Relaxed point defects in Lu2Cu2Ag (P4/mbm)

Each is one defect in a periodic cell, named by the atoms that it adds and removes. Nearby atoms may have rearranged, and its site needn't be the most stable one. Unless it was free, the lattice is the bulk crystal's, which may come from another functional.

One Cu vacancy (Ag12Cu23Lu24), relaxed in r2SCAN:
59
Lattice="7.2563 7.2563 0 -7.2563 7.2563 0 0 0 10.8144" pbc="T T T"
Cu 0.895 2.774 0
Cu -0.854 4.523 0
Cu -4.503 6.381 0
Ag 7.244 7.247 0
Ag -0.066 7.275 0
Cu -2.767 8.118 0
Cu 4.456 8.084 0
Cu 0.878 10 0
Ag -3.609 10.818 0
Ag 3.619 10.872 0
Cu -0.884 11.763 0
Lu -1.285 2.343 1.781
Lu 1.318 4.947 1.767
Lu -2.353 5.975 1.809
Lu 4.864 5.958 1.788
Lu -4.909 8.531 1.809
Lu 2.33 8.493 1.788
Lu -1.268 9.616 1.806
Lu 1.273 12.158 1.8
Ag -0.005 0.005 3.582
Cu 0.874 2.767 3.578
Ag -3.624 3.623 3.582
Ag 3.626 3.633 3.582
Cu -0.861 4.503 3.578
Cu -4.503 6.382 3.606
Cu 2.755 6.383 3.643
Ag 0.005 7.254 3.582
Cu -2.751 8.134 3.611
Cu 4.502 8.13 3.579
Cu 0.885 10.011 3.594
Cu -0.873 11.769 3.594
Lu -1.273 2.355 5.407
Lu 1.269 4.897 5.407
Lu -2.346 5.971 5.407
Lu 4.922 5.991 5.407
Lu -4.914 8.538 5.407
Lu 2.362 8.55 5.407
Lu -1.265 9.62 5.407
Lu 1.276 12.161 5.407
Ag -0.005 0.005 7.233
Cu 0.874 2.767 7.236
Ag -3.624 3.623 7.233
Ag 3.626 3.633 7.233
Cu -0.861 4.503 7.236
Cu -4.503 6.382 7.209
Cu 2.755 6.383 7.172
Ag 0.005 7.254 7.233
Cu -2.751 8.134 7.203
Cu 4.502 8.13 7.236
Cu 0.885 10.011 7.22
Cu -0.873 11.769 7.22
Lu -1.285 2.343 9.034
Lu 1.318 4.947 9.047
Lu -2.353 5.975 9.005
Lu 4.864 5.958 9.026
Lu -4.909 8.531 9.005
Lu 2.33 8.493 9.026
Lu -1.268 9.616 9.009
Lu 1.273 12.158 9.014
